Relaxed structures from a DFT study of atomic O adsorbed on bare MgO(100)

They can include metastable forms and reference structures, such as a clean host or a free molecule. Learned potentials proposed many of the starting structures, and made any amorphous part.

A slab (Mg48O49), relaxed in r2SCAN+rVV10 with the first 32 atoms held:
97
Lattice="11.8655 0 0 0 11.8655 0 0 0 21" pbc="T T F"
O 1.464 1.476 5
O 4.431 1.476 5
O 7.397 1.476 5
O 10.364 1.476 5
Mg 2.948 2.96 5.04
Mg 5.915 2.96 5.04
Mg 8.881 2.96 5.04
Mg 11.847 2.96 5.04
O 1.464 4.442 5
O 4.431 4.442 5
O 7.397 4.442 5
O 10.364 4.442 5
Mg 2.948 5.926 5.04
Mg 5.915 5.926 5.04
Mg 8.881 5.926 5.04
Mg 11.847 5.926 5.04
O 1.464 7.408 5
O 4.431 7.408 5
O 7.397 7.408 5
O 10.364 7.408 5
Mg 2.948 8.892 5.04
Mg 5.915 8.892 5.04
Mg 8.881 8.892 5.04
Mg 11.847 8.892 5.04
O 1.464 10.375 5
O 4.431 10.375 5
O 7.397 10.375 5
O 10.364 10.375 5
Mg 2.948 11.859 5.04
Mg 5.915 11.859 5.04
Mg 8.881 11.859 5.04
Mg 11.847 11.859 5.04
Mg 1.465 1.461 7.07
Mg 4.421 1.47 7.14
Mg 7.397 1.476 7.119
Mg 10.374 1.47 7.14
O 2.943 2.961 7.127
O 5.913 2.96 7.122
O 8.882 2.96 7.122
O 11.852 2.961 7.127
Mg 1.465 4.445 7.124
Mg 4.437 4.449 7.111
Mg 7.397 4.444 7.12
Mg 10.358 4.449 7.111
O 2.951 5.923 7.116
O 5.917 5.927 7.117
O 8.878 5.927 7.117
O 11.844 5.923 7.116
Mg 1.465 7.408 7.111
Mg 4.434 7.411 7.115
Mg 7.397 7.413 7.119
Mg 10.361 7.411 7.115
O 2.957 8.883 7.107
O 5.916 8.894 7.121
O 8.88 8.894 7.121
O 11.838 8.883 7.107
Mg 1.465 10.37 7.13
Mg 4.426 10.378 7.127
Mg 7.397 10.376 7.123
Mg 10.369 10.378 7.127
O 2.939 11.864 7.147
O 5.912 11.86 7.125
O 8.883 11.86 7.124
O 11.856 11.864 7.147
O 4.422 1.486 9.249
O 7.398 1.478 9.24
O 10.373 1.486 9.249
O 1.465 1.69 9.15
Mg 3.011 3.033 9.214
Mg 5.924 2.96 9.202
Mg 8.87 2.96 9.202
Mg 11.784 3.033 9.214
O 7.397 4.444 9.239
O 1.465 4.467 9.245
O 4.445 4.461 9.238
O 10.349 4.461 9.238
Mg 2.946 5.943 9.197
Mg 5.918 5.932 9.199
Mg 8.877 5.932 9.199
Mg 11.849 5.943 9.197
O 1.465 7.395 9.228
O 4.432 7.408 9.235
O 7.397 7.411 9.24
O 10.362 7.408 9.235
Mg 2.943 8.873 9.186
Mg 5.915 8.893 9.204
Mg 8.88 8.893 9.204
Mg 11.852 8.873 9.186
O 1.465 10.294 9.179
O 7.397 10.378 9.241
Mg 5.916 11.861 9.205
Mg 8.879 11.86 9.205
O 4.44 10.364 9.253
O 10.355 10.364 9.253
Mg 2.964 11.793 9.315
Mg 11.831 11.794 9.315
O 1.465 0.853 10.409
